Relaxed structures from a DFT study of interstitial H at the Si core of the basal 90° Shockley partial in SiC (P63mc)

They can include metastable forms and reference structures, such as a clean host or a free molecule. Learned potentials proposed many of the starting structures, and made any amorphous part.

The defect in the dipole's cell (C448HSi448, charge +3), relaxed in r2SCAN:
897
Lattice="19.5304 -20.1947 -1.4829 17.7455 20.1947 1.5496 0 0 12.3107" pbc="T T T"
C 7.016 -2.978 -0.08
Si 5.338 -2.251 -0.095
C 19.1 -17.97 -0.009
Si 20.903 -17.344 -0.017
C 15.68 -15.432 0.013
C 20.982 -15.45 0.003
Si 17.462 -14.801 0.012
Si 22.778 -14.826 0.005
C 17.498 -12.909 0.026
C 22.816 -12.919 0.027
Si 15.737 -12.278 0.03
Si 21.045 -12.284 0.028
Si 26.391 -12.32 0.047
C 10.431 -10.42 0.034
C 15.739 -10.4 0.043
C 21.058 -10.385 0.042
Si 13.967 -9.779 0.043
Si 19.279 -9.757 0.045
Si 24.625 -9.75 0.048
C 8.653 -7.951 0.01
Si 10.426 -7.355 0.042
C 31.83 -5.331 0.039
Si 6.941 -4.849 -0.028
Si 28.197 -4.612 0.047
C 33.747 -2.817 0.017
C 28.185 -2.617 0.028
Si 31.987 -2.174 0.017
C 26.403 -10.399 0.052
C 13.948 -7.903 0.056
C 19.261 -7.858 0.058
C 24.625 -7.826 0.058
C 29.987 -7.847 0.051
Si 15.703 -7.258 0.062
Si 21.033 -7.226 0.059
Si 26.408 -7.187 0.064
C 10.419 -5.509 0.064
C 15.654 -5.374 0.08
C 20.987 -5.327 0.072
C 26.396 -5.247 0.074
Si 12.145 -4.819 0.084
Si 17.4 -4.726 0.079
Si 22.756 -4.687 0.074
C 12.09 -2.935 0.128
C 17.286 -2.832 0.094
C 22.654 -2.78 0.086
Si 15.483 -2.218 0.111
Si 20.797 -2.184 0.08
Si 26.239 -2.096 0.105
C 15.255 -0.334 0.135
C 20.546 -0.299 0.059
Si 18.739 0.33 0.082
Si 23.961 0.395 0.107
Si 10.325 -2.408 0.156
C 25.752 -0.233 0.234
Si 13.423 0.278 0.189
C 9.9 -0.575 0.451
C 8.312 -0.558 1.104
Si 7.895 -2.39 1.445
C 2.929 -0.316 1.429
Si 4.761 0.294 1.376
C 4.936 2.184 1.44
Si 6.778 2.766 1.444
Si 18.247 -17.332 1.532
C 23.655 -15.47 1.539
C 18.325 -15.442 1.546
Si 20.112 -14.81 1.545
Si 7.772 -7.346 1.543
C 7.786 -5.493 1.525
C 4.441 -2.873 1.456
Si 2.718 -2.212 1.463
Si 29.241 -2.116 1.543
C 34.879 -0.296 1.535
C 29.498 -0.215 1.455
Si 36.688 0.334 1.53
Si 31.373 0.384 1.516
C 6.819 4.675 1.498
Si 10.438 10.419 1.544
C 15.806 12.308 1.537
C 21.104 12.289 1.539
Si 17.591 12.933 1.535
Si 22.877 12.893 1.54
Si 12.255 12.955 1.535
C 17.651 14.826 1.517
C 22.914 14.767 1.518
Si 14.116 15.474 1.518
Si 19.443 15.454 1.51
C 19.559 17.351 1.482
Si 17.818 17.995 1.489
Si 14.825 -14.788 1.554
C 14.85 -12.906 1.566
C 20.152 -12.91 1.563
C 25.489 -12.946 1.579
Si 13.091 -12.275 1.567
Si 18.386 -12.28 1.566
Si 23.715 -12.296 1.571
C 13.089 -10.412 1.577
C 18.393 -10.391 1.58
C 23.731 -10.386 1.583
Si 11.317 -9.806 1.575
Si 16.619 -9.763 1.583
Si 21.95 -9.75 1.583
Si 27.297 -9.76 1.593
C 11.307 -7.947 1.582
C 16.597 -7.874 1.597
C 21.943 -7.839 1.596
C 27.307 -7.827 1.595
Si 13.06 -7.297 1.596
Si 18.361 -7.24 1.599
Si 23.722 -7.203 1.598
Si 29.099 -7.207 1.585
C 13.027 -5.425 1.619
C 18.308 -5.349 1.614
C 23.693 -5.285 1.611
C 29.124 -5.281 1.57
Si 9.548 -4.916 1.604
Si 14.759 -4.752 1.624
Si 20.064 -4.709 1.613
Si 30.948 -4.689 1.575
Si 25.479 -4.632 1.633
C 19.948 -2.81 1.622
C 31.024 -2.776 1.554
Si 18.127 -2.197 1.632
Si 34.683 -2.193 1.553
Si 23.497 -2.137 1.641
C 17.918 -0.311 1.638
C 23.087 -0.261 1.599
Si 21.317 0.354 1.598
C 10.509 2.083 1.648
C 15.931 2.203 1.636
C 21.213 2.247 1.608
C 31.566 2.262 1.553
C 26.39 2.352 1.634
Si 12.3 2.767 1.643
Si 17.684 2.845 1.619
Si 22.923 2.945 1.59
Si 33.356 2.878 1.554
Si 28.158 2.966 1.587
C 12.236 4.67 1.601
C 17.609 4.731 1.598
C 22.898 4.8 1.588
C 28.163 4.82 1.579
Si 8.626 5.282 1.562
Si 14.017 5.33 1.597
Si 19.366 5.379 1.592
Si 29.938 5.434 1.572
Si 24.647 5.45 1.595
C 8.637 7.215 1.556
C 13.994 7.237 1.576
C 19.338 7.266 1.577
C 24.64 7.308 1.583
C 29.947 7.302 1.579
Si 12.206 7.856 1.569
Si 17.555 7.885 1.574
Si 22.863 7.91 1.577
Si 28.18 7.922 1.58
C 12.213 9.769 1.553
C 17.553 9.774 1.558
C 22.859 9.774 1.564
Si 15.779 10.406 1.554
Si 21.089 10.406 1.557
Si 26.401 10.384 1.571
C 9.563 -3.087 1.667
C 14.659 -2.859 1.65
C 25.425 -2.681 1.686
Si 12.871 -2.26 1.676
Si 16.097 0.312 1.664
C 12.579 -0.379 1.757
Si 26.282 0.55 1.81
Si 10.704 0.185 1.891
Si 7.494 0.207 2.752
H 25.115 0.179 2.793
C 5.621 -0.359 2.886
Si 6.941 -4.849 3.049
C 7.016 -2.978 2.997
Si 5.338 -2.251 2.982
C 32.224 -0.276 3.046
Si 2.075 0.323 2.979
C 7.684 2.105 2.972
C 2.238 2.214 2.999
Si 4.056 2.827 2.988
Si 5.93 5.33 3.039
Si 22.077 15.426 3.048
C 16.902 17.362 3.033
C 19.097 -17.97 3.069
Si 20.902 -17.344 3.06
C 15.686 -15.429 3.089
C 20.981 -15.449 3.08
Si 17.465 -14.799 3.087
Si 22.777 -14.826 3.082
C 17.499 -12.907 3.102
C 22.816 -12.919 3.105
Si 15.738 -12.275 3.104
Si 21.045 -12.283 3.105
Si 26.391 -12.32 3.125
C 10.43 -10.42 3.111
C 15.739 -10.398 3.118
C 21.058 -10.384 3.119
C 26.404 -10.399 3.129
Si 13.967 -9.779 3.119
Si 19.279 -9.756 3.121
Si 24.626 -9.75 3.125
C 8.653 -7.951 3.088
C 13.948 -7.902 3.133
C 19.262 -7.857 3.135
C 24.628 -7.825 3.134
C 29.985 -7.843 3.133
Si 10.426 -7.355 3.12
Si 15.703 -7.258 3.139
Si 21.033 -7.225 3.136
Si 26.415 -7.194 3.137
C 10.419 -5.508 3.142
C 20.985 -5.327 3.148
C 26.423 -5.265 3.145
C 31.83 -5.333 3.118
Si 22.753 -4.685 3.149
Si 28.251 -4.664 3.125
C 28.322 -2.759 3.112
C 33.748 -2.819 3.096
Si 31.989 -2.173 3.092
Si 34.035 0.346 3.065
Si 28.846 0.4 3.077
Si 23.704 0.548 3.107
C 34.199 2.234 3.085
C 28.966 2.291 3.115
C 23.784 2.367 3.148
Si 9.543 2.69 3.14
Si 30.744 2.908 3.1
C 9.527 4.624 3.119
C 14.933 4.71 3.141
C 20.265 4.751 3.137
C 25.532 4.832 3.137
C 30.792 4.784 3.107
Si 11.319 5.292 3.131
Si 16.702 5.358 3.135
Si 22.009 5.412 3.134
Si 27.293 5.465 3.114
C 11.312 7.215 3.11
C 16.672 7.254 3.116
C 21.992 7.285 3.119
C 27.292 7.318 3.115
Si 9.532 7.856 3.096
Si 14.884 7.87 3.113
Si 20.212 7.898 3.115
Si 25.519 7.922 3.119
C 9.542 9.78 3.084
C 14.887 9.77 3.095
C 20.209 9.776 3.099
C 25.514 9.775 3.111
Si 13.11 10.405 3.09
Si 18.438 10.409 3.094
Si 23.74 10.395 3.101
C 13.136 12.319 3.076
C 18.462 12.303 3.077
C 23.744 12.263 3.084
Si 14.929 12.937 3.074
Si 20.239 12.924 3.074
C 14.987 14.836 3.059
C 20.295 14.811 3.054
Si 16.79 15.463 3.054
C 15.654 -5.374 3.158
Si 12.145 -4.819 3.162
Si 17.4 -4.725 3.157
C 12.089 -2.935 3.206
C 17.288 -2.831 3.173
C 22.636 -2.782 3.162
Si 10.324 -2.408 3.234
Si 15.484 -2.218 3.19
Si 20.793 -2.179 3.164
Si 26.533 -2.116 3.181
C 15.258 -0.333 3.216
C 20.554 -0.29 3.171
Si 18.742 0.333 3.181
C 13.243 2.169 3.193
C 18.59 2.223 3.163
Si 15.011 2.819 3.173
Si 20.325 2.873 3.152
Si 25.533 2.988 3.177
C 27.078 -0.239 3.265
Si 13.425 0.278 3.268
C 9.899 -0.575 3.529
C 8.312 -0.558 4.181
C 4.441 -2.873 4.533
Si 7.895 -2.39 4.523
Si 2.719 -2.212 4.541
C 2.93 -0.316 4.506
Si 4.761 0.294 4.454
C 4.937 2.185 4.517
Si 6.778 2.767 4.521
Si 18.249 -17.329 4.612
C 23.655 -15.47 4.617
C 18.325 -15.44 4.624
Si 14.84 -14.768 4.629
Si 20.113 -14.809 4.623
C 14.858 -12.893 4.643
C 20.152 -12.909 4.64
Si 13.094 -12.271 4.644
Si 18.386 -12.279 4.643
Si 23.715 -12.295 4.648
Si 7.772 -7.346 4.62
C 7.786 -5.493 4.603
Si 34.677 -2.193 4.633
Si 29.284 -2.121 4.642
C 34.86 -0.294 4.616
C 29.708 -0.249 4.57
Si 36.682 0.335 4.61
Si 31.452 0.372 4.599
C 31.588 2.261 4.63
Si 33.366 2.883 4.625
Si 28.162 3.022 4.641
C 6.819 4.675 4.576
C 28.173 4.859 4.644
Si 8.626 5.282 4.64
Si 29.947 5.45 4.644
C 8.637 7.215 4.634
Si 12.205 7.856 4.647
C 12.213 9.77 4.631
C 17.553 9.774 4.636
C 22.859 9.774 4.643
Si 10.437 10.421 4.623
Si 15.779 10.406 4.632
Si 21.089 10.406 4.635
Si 26.4 10.385 4.649
C 15.806 12.308 4.616
C 21.104 12.289 4.617
Si 17.59 12.933 4.613
Si 22.876 12.893 4.618
Si 12.254 12.954 4.613
C 17.651 14.826 4.596
C 22.914 14.767 4.595
Si 14.116 15.473 4.596
Si 19.443 15.454 4.588
C 19.558 17.352 4.56
Si 17.817 17.995 4.568
C 18.001 19.892 4.551
C 25.489 -12.946 4.657
C 13.09 -10.409 4.656
C 18.393 -10.39 4.658
C 23.731 -10.386 4.66
Si 11.317 -9.805 4.652
Si 16.619 -9.763 4.66
Si 27.297 -9.76 4.672
Si 21.95 -9.75 4.661
C 11.307 -7.947 4.659
C 16.597 -7.874 4.675
C 21.943 -7.838 4.672
C 27.308 -7.827 4.676
Si 13.06 -7.297 4.673
Si 18.361 -7.24 4.677
Si 23.723 -7.203 4.674
Si 29.1 -7.208 4.678
C 13.027 -5.425 4.696
C 18.308 -5.35 4.692
C 23.696 -5.286 4.68
C 29.127 -5.283 4.678
Si 9.548 -4.916 4.682
Si 14.759 -4.752 4.701
Si 20.065 -4.709 4.69
Si 30.956 -4.697 4.662
Si 25.483 -4.635 4.669
C 9.563 -3.087 4.745
C 14.658 -2.86 4.728
C 19.949 -2.812 4.703
C 31.047 -2.795 4.652
C 25.435 -2.686 4.659
Si 18.128 -2.199 4.713
Si 23.534 -2.145 4.669
C 17.919 -0.313 4.726
C 23.24 -0.254 4.684
Si 16.098 0.311 4.747
Si 21.375 0.363 4.71
C 10.508 2.083 4.726
C 15.932 2.203 4.717
C 21.226 2.248 4.698
C 26.41 2.379 4.701
Si 12.3 2.767 4.721
Si 17.686 2.846 4.702
Si 22.935 2.941 4.709
C 12.236 4.67 4.679
C 17.609 4.731 4.679
C 22.904 4.798 4.684
Si 14.016 5.33 4.675
Si 19.366 5.379 4.674
Si 24.651 5.451 4.675
C 13.994 7.237 4.654
C 19.338 7.266 4.657
C 24.642 7.308 4.661
C 29.952 7.313 4.654
Si 17.555 7.885 4.653
Si 22.864 7.91 4.657
Si 28.181 7.923 4.655
Si 12.871 -2.261 4.753
C 12.579 -0.379 4.834
Si 26.768 0.576 4.938
Si 10.704 0.185 4.968
Si 7.494 0.207 5.83
C 5.621 -0.358 5.963
Si 28.859 0.58 5.982
C 7.684 2.105 6.05
C 19.1 -17.969 6.147
Si 20.904 -17.343 6.138
Si 6.941 -4.849 6.127
C 7.016 -2.978 6.075
Si 5.338 -2.251 6.06
Si 2.076 0.323 6.055
C 2.238 2.214 6.076
Si 4.056 2.827 6.065
Si 5.931 5.33 6.116
C 14.985 14.837 6.139
C 20.295 14.811 6.131
Si 22.077 15.426 6.126
Si 16.789 15.464 6.132
C 16.899 17.364 6.113
C 15.686 -15.423 6.168
C 20.982 -15.449 6.158
Si 17.468 -14.796 6.167
Si 22.778 -14.826 6.16
C 17.5 -12.906 6.181
C 22.816 -12.919 6.182
Si 15.74 -12.272 6.184
Si 21.045 -12.283 6.182
Si 26.391 -12.32 6.203
C 10.431 -10.417 6.189
C 15.739 -10.396 6.197
C 21.058 -10.385 6.196
C 26.403 -10.399 6.207
Si 13.967 -9.778 6.197
Si 19.279 -9.756 6.199
Si 24.625 -9.751 6.202
C 8.653 -7.951 6.165
C 13.947 -7.902 6.211
C 19.262 -7.856 6.213
C 24.625 -7.826 6.211
C 29.987 -7.846 6.217
Si 10.426 -7.355 6.198
Si 15.703 -7.258 6.216
Si 21.035 -7.225 6.213
Si 26.408 -7.188 6.212
C 10.419 -5.508 6.219
C 15.654 -5.375 6.235
C 20.991 -5.325 6.224
C 31.83 -5.33 6.207
C 26.397 -5.249 6.217
Si 12.145 -4.819 6.239
Si 17.4 -4.727 6.234
Si 22.761 -4.683 6.222
Si 28.199 -4.615 6.198
C 22.669 -2.772 6.224
C 33.747 -2.816 6.182
C 28.189 -2.625 6.178
Si 20.813 -2.185 6.237
Si 31.987 -2.174 6.181
Si 26.254 -2.113 6.244
C 32.222 -0.275 6.162
Si 24.014 0.402 6.238
Si 34.046 0.351 6.165
C 18.598 2.221 6.243
C 34.199 2.238 6.167
C 23.854 2.282 6.228
C 29.031 2.413 6.167
Si 9.543 2.69 6.217
Si 20.334 2.869 6.239
Si 25.552 2.993 6.217
Si 30.785 2.964 6.161
C 9.527 4.624 6.197
C 14.932 4.71 6.219
C 20.269 4.749 6.217
C 25.542 4.835 6.215
C 30.816 4.822 6.18
Si 11.318 5.292 6.209
Si 16.701 5.358 6.214
Si 22.013 5.412 6.219
Si 27.3 5.469 6.19
C 11.312 7.215 6.188
C 16.671 7.254 6.194
C 21.992 7.284 6.2
C 27.296 7.321 6.195
Si 9.532 7.856 6.174
Si 14.883 7.871 6.191
Si 20.213 7.898 6.194
Si 25.521 7.922 6.197
C 9.542 9.78 6.163
C 14.886 9.77 6.174
C 20.209 9.776 6.177
C 25.514 9.775 6.189
Si 13.11 10.407 6.169
Si 18.439 10.409 6.172
Si 23.74 10.395 6.179
C 13.135 12.321 6.157
C 18.462 12.303 6.154
C 23.745 12.263 6.161
Si 14.929 12.938 6.153
Si 20.239 12.924 6.152
C 12.089 -2.935 6.283
C 17.286 -2.833 6.25
Si 10.324 -2.408 6.311
Si 15.483 -2.219 6.268
C 15.255 -0.334 6.294
C 20.596 -0.297 6.254
C 25.811 -0.247 6.303
Si 13.423 0.278 6.346
Si 18.761 0.331 6.258
C 13.242 2.169 6.271
Si 15.011 2.819 6.252
C 9.899 -0.575 6.606
C 8.312 -0.558 7.259
Si 4.761 0.294 7.531
C 4.441 -2.873 7.611
Si 7.895 -2.39 7.6
Si 2.719 -2.211 7.619
C 2.93 -0.316 7.584
C 29.412 -0.196 7.623
C 4.936 2.185 7.595
Si 6.778 2.767 7.599
C 19.558 17.352 7.638
Si 17.818 17.995 7.645
C 18.003 19.892 7.626
Si 18.251 -17.329 7.689
C 23.655 -15.47 7.695
C 18.326 -15.44 7.703
Si 14.837 -14.773 7.71
Si 20.113 -14.809 7.701
C 14.854 -12.897 7.721
C 20.152 -12.91 7.718
C 25.489 -12.946 7.735
Si 13.093 -12.269 7.724
Si 18.387 -12.279 7.722
Si 23.715 -12.296 7.726
C 13.09 -10.409 7.733
C 18.393 -10.391 7.735
C 23.73 -10.386 7.738
Si 11.316 -9.805 7.731
Si 16.619 -9.763 7.739
Si 21.948 -9.753 7.738
Si 27.296 -9.757 7.748
C 11.307 -7.947 7.738
Si 7.772 -7.346 7.698
Si 29.092 -7.196 7.748
C 7.786 -5.493 7.681
C 29.107 -5.254 7.741
Si 30.935 -4.677 7.735
C 30.991 -2.752 7.718
Si 34.684 -2.191 7.711
Si 29.187 -2.108 7.71
C 34.882 -0.294 7.695
Si 36.693 0.335 7.688
Si 31.434 0.419 7.674
C 31.575 2.285 7.709
Si 33.374 2.892 7.707
Si 28.185 3.015 7.703
C 6.819 4.675 7.654
C 28.175 4.85 7.728
Si 8.626 5.282 7.718
Si 29.949 5.454 7.719
C 8.637 7.215 7.712
C 13.993 7.237 7.732
C 19.337 7.266 7.734
C 24.643 7.304 7.738
C 29.952 7.314 7.733
Si 12.205 7.856 7.725
Si 17.554 7.885 7.731
Si 22.866 7.91 7.735
Si 28.182 7.927 7.734
C 12.213 9.77 7.71
C 17.553 9.774 7.714
C 22.86 9.774 7.72
Si 10.437 10.42 7.704
Si 15.779 10.406 7.71
Si 21.09 10.406 7.713
Si 26.401 10.386 7.727
C 15.806 12.309 7.694
C 21.105 12.289 7.694
Si 17.591 12.933 7.691
Si 22.877 12.894 7.695
Si 12.255 12.956 7.697
C 17.651 14.826 7.673
C 22.914 14.767 7.673
Si 14.116 15.474 7.678
Si 19.443 15.454 7.666
C 16.597 -7.874 7.753
C 21.939 -7.844 7.75
C 27.304 -7.821 7.751
Si 13.059 -7.298 7.752
Si 18.361 -7.241 7.754
Si 23.716 -7.211 7.752
C 13.026 -5.426 7.774
C 18.309 -5.351 7.768
C 23.683 -5.3 7.761
Si 9.549 -4.916 7.76
Si 14.758 -4.753 7.779
Si 20.066 -4.712 7.766
Si 25.464 -4.657 7.769
C 9.563 -3.087 7.822
C 14.658 -2.861 7.805
C 19.954 -2.815 7.774
C 25.388 -2.737 7.795
Si 12.87 -2.261 7.831
Si 18.132 -2.201 7.786
Si 23.515 -2.159 7.782
C 17.925 -0.315 7.796
C 23.26 -0.263 7.8
Si 16.1 0.311 7.82
Si 21.417 0.356 7.795
Si 26.417 0.562 7.829
C 10.508 2.083 7.803
C 15.933 2.203 7.793
C 21.247 2.241 7.774
C 26.439 2.364 7.764
Si 12.299 2.767 7.798
Si 17.687 2.844 7.779
Si 22.969 2.905 7.767
C 12.235 4.67 7.756
C 17.609 4.73 7.755
C 22.917 4.775 7.754
Si 14.015 5.33 7.753
Si 19.366 5.378 7.751
Si 24.656 5.445 7.751
C 12.577 -0.379 7.911
Si 10.703 0.184 8.046
Si 7.494 0.207 8.908
C 5.621 -0.358 9.041
Si 5.338 -2.251 9.137
Si 2.077 0.323 9.134
C 7.684 2.105 9.127
Si 4.057 2.827 9.143
C 19.097 -17.969 9.225
Si 20.903 -17.343 9.216
C 15.684 -15.426 9.246
C 20.981 -15.449 9.236
Si 17.466 -14.798 9.245
Si 22.778 -14.826 9.238
C 8.653 -7.951 9.243
Si 6.941 -4.849 9.205
C 7.016 -2.978 9.153
Si 31.975 -2.169 9.249
C 32.218 -0.267 9.208
Si 34.048 0.352 9.224
Si 29.064 0.579 9.206
C 2.238 2.215 9.155
C 34.2 2.239 9.243
Si 5.931 5.33 9.194
C 9.54 9.781 9.241
Si 13.11 10.407 9.247
Si 18.44 10.409 9.25
C 13.137 12.32 9.235
C 18.463 12.303 9.232
C 23.745 12.264 9.239
Si 14.93 12.938 9.231
Si 20.24 12.924 9.23
C 14.987 14.838 9.218
C 20.295 14.811 9.209
Si 22.077 15.426 9.203
Si 16.791 15.463 9.21
C 16.902 17.363 9.191
C 17.499 -12.907 9.258
C 22.816 -12.919 9.26
Si 15.739 -12.275 9.263
Si 21.045 -12.284 9.261
Si 26.391 -12.32 9.281
C 10.43 -10.42 9.267
C 15.739 -10.398 9.275
C 21.057 -10.386 9.275
C 26.403 -10.397 9.285
Si 13.967 -9.779 9.276
Si 19.278 -9.758 9.277
Si 24.624 -9.751 9.281
C 13.947 -7.903 9.289
C 19.26 -7.86 9.291
C 24.623 -7.828 9.29
C 29.982 -7.836 9.289
Si 10.426 -7.355 9.276
Si 15.703 -7.259 9.295
Si 21.031 -7.23 9.292
Si 26.408 -7.193 9.294
C 10.419 -5.508 9.297
C 15.654 -5.375 9.313
C 20.983 -5.333 9.303
C 26.398 -5.263 9.303
C 31.823 -5.323 9.273
Si 12.145 -4.819 9.317
Si 17.4 -4.728 9.311
Si 22.75 -4.694 9.303
Si 28.201 -4.622 9.284
C 17.288 -2.834 9.325
C 22.64 -2.791 9.312
C 33.738 -2.813 9.251
C 28.2 -2.651 9.272
Si 15.484 -2.219 9.343
Si 20.8 -2.187 9.315
Si 26.306 -2.126 9.334
C 20.581 -0.3 9.318
Si 18.758 0.329 9.329
Si 24.038 0.427 9.342
C 13.241 2.169 9.348
C 18.6 2.22 9.316
C 23.87 2.285 9.312
C 28.981 2.376 9.266
Si 9.543 2.69 9.295
Si 15.009 2.819 9.327
Si 20.34 2.867 9.307
Si 25.573 2.983 9.333
Si 30.786 2.958 9.259
C 9.527 4.624 9.274
C 14.931 4.71 9.296
C 20.27 4.747 9.291
C 25.55 4.827 9.287
C 30.801 4.812 9.262
Si 11.318 5.292 9.286
Si 16.7 5.358 9.29
Si 22.018 5.401 9.288
Si 27.302 5.473 9.271
C 11.311 7.216 9.266
C 16.67 7.254 9.271
C 21.994 7.277 9.274
C 27.296 7.323 9.271
Si 9.531 7.856 9.252
Si 14.883 7.871 9.268
Si 20.215 7.896 9.27
Si 25.521 7.922 9.274
C 14.886 9.77 9.251
C 20.21 9.774 9.254
C 25.514 9.775 9.266
Si 23.741 10.396 9.257
C 12.089 -2.935 9.361
Si 10.324 -2.408 9.389
C 15.253 -0.335 9.367
C 26.115 -0.213 9.443
Si 13.422 0.278 9.421
C 9.899 -0.575 9.684
C 8.312 -0.558 10.337
Si 4.762 0.294 10.609
C 4.442 -2.873 10.689
Si 7.895 -2.39 10.678
Si 2.72 -2.212 10.696
C 2.932 -0.316 10.662
C 29.651 -0.227 10.699
C 4.937 2.185 10.673
Si 6.778 2.766 10.677
C 6.819 4.675 10.731
Si 19.444 15.454 10.744
C 19.56 17.351 10.716
Si 17.82 17.996 10.723
C 18.005 19.893 10.707
Si 18.246 -17.331 10.769
C 23.655 -15.47 10.773
C 18.324 -15.441 10.781
Si 14.832 -14.776 10.79
Si 20.112 -14.81 10.779
C 14.855 -12.899 10.8
C 20.152 -12.91 10.796
C 25.489 -12.946 10.812
Si 13.092 -12.274 10.804
Si 18.386 -12.28 10.8
Si 23.715 -12.296 10.804
C 13.089 -10.412 10.813
C 18.393 -10.392 10.814
C 23.73 -10.386 10.817
Si 11.317 -9.806 10.809
Si 16.618 -9.765 10.817
Si 21.948 -9.753 10.817
Si 27.296 -9.757 10.828
C 11.308 -7.947 10.815
C 16.596 -7.875 10.831
C 21.938 -7.844 10.829
C 27.304 -7.822 10.832
Si 7.772 -7.346 10.776
Si 13.06 -7.298 10.829
Si 18.36 -7.242 10.833
Si 23.716 -7.211 10.831
Si 29.093 -7.197 10.828
C 7.786 -5.493 10.758
C 18.307 -5.352 10.847
C 23.681 -5.301 10.841
C 29.11 -5.256 10.822
Si 9.548 -4.916 10.837
Si 20.064 -4.713 10.845
Si 25.461 -4.655 10.846
Si 30.944 -4.686 10.814
C 31.014 -2.777 10.797
Si 23.508 -2.165 10.85
Si 34.678 -2.192 10.786
Si 29.233 -2.109 10.786
C 34.864 -0.293 10.77
Si 36.685 0.335 10.765
Si 21.398 0.355 10.846
Si 31.459 0.387 10.762
C 21.241 2.24 10.845
C 31.581 2.271 10.788
Si 22.962 2.906 10.849
Si 33.37 2.888 10.787
Si 28.156 3.036 10.831
C 12.235 4.67 10.834
C 17.608 4.731 10.83
C 22.914 4.775 10.828
C 28.175 4.865 10.806
Si 8.626 5.282 10.796
Si 14.015 5.33 10.83
Si 19.365 5.379 10.824
Si 24.656 5.442 10.828
Si 29.947 5.457 10.808
C 8.636 7.215 10.789
C 13.992 7.237 10.809
C 19.337 7.266 10.81
C 24.644 7.302 10.814
C 29.953 7.316 10.811
Si 12.204 7.857 10.803
Si 17.554 7.885 10.807
Si 22.867 7.909 10.809
Si 28.181 7.923 10.814
C 12.211 9.771 10.787
C 17.553 9.774 10.791
C 22.86 9.773 10.796
Si 10.435 10.424 10.779
Si 15.78 10.406 10.787
Si 21.09 10.406 10.79
Si 26.4 10.385 10.805
C 15.808 12.308 10.771
C 21.105 12.288 10.772
Si 17.592 12.933 10.768
Si 22.877 12.893 10.773
Si 12.252 12.96 10.768
C 17.653 14.826 10.751
C 22.914 14.767 10.75
Si 14.112 15.476 10.752
C 13.027 -5.426 10.852
Si 14.759 -4.752 10.856
C 9.563 -3.087 10.9
C 14.659 -2.86 10.882
C 19.948 -2.818 10.854
C 25.381 -2.734 10.861
Si 12.871 -2.261 10.908
Si 18.127 -2.201 10.863
C 17.909 -0.315 10.864
C 23.248 -0.274 10.85
Si 16.094 0.31 10.893
C 10.508 2.083 10.881
C 15.931 2.203 10.868
C 26.422 2.395 10.878
Si 12.299 2.767 10.875
Si 17.684 2.845 10.851
C 12.578 -0.379 10.989
Si 10.704 0.185 11.123
Si 26.651 0.571 11.129
Si 7.494 0.207 11.986
C 5.621 -0.358 12.119
Si 2.076 0.323 12.21
Si 28.812 0.542 12.164
C 7.684 2.105 12.205
C 2.238 2.214 12.232
Si 4.057 2.827 12.22
C 32.217 -0.276 12.309
Si 34.038 0.348 12.316
C 34.196 2.235 12.323
C 29.001 2.38 12.333
Si 30.765 2.945 12.334
C 30.805 4.808 12.338
Si 5.931 5.33 12.272
C 11.311 7.215 12.343
C 16.671 7.254 12.349
C 21.992 7.285 12.347
Si 9.531 7.856 12.328
Si 14.883 7.871 12.346
Si 20.213 7.898 12.346
C 9.54 9.781 12.317
C 14.886 9.77 12.328
C 20.209 9.776 12.332
C 25.514 9.773 12.344
Si 13.11 10.407 12.323
Si 18.439 10.409 12.327
Si 23.74 10.394 12.334
C 13.136 12.322 12.308
C 18.463 12.303 12.31
C 23.745 12.263 12.317
Si 14.929 12.938 12.306
Si 20.24 12.923 12.307
C 14.986 14.838 12.291
C 20.296 14.811 12.287
Si 22.077 15.426 12.281
Si 16.79 15.464 12.286
C 16.899 17.364 12.266
C 13.242 2.169 12.425
C 18.59 2.221 12.389
C 23.837 2.282 12.394
Si 9.543 2.69 12.373
Si 15.01 2.819 12.404
Si 20.326 2.871 12.377
Si 25.536 2.991 12.395
C 9.527 4.624 12.352
C 14.932 4.71 12.374
C 20.265 4.75 12.364
C 25.535 4.834 12.375
Si 11.318 5.292 12.364
Si 16.701 5.358 12.367
Si 22.01 5.413 12.357
Si 27.296 5.461 12.356
C 27.295 7.316 12.353
Si 25.52 7.919 12.353
C 18.003 19.892 13.781
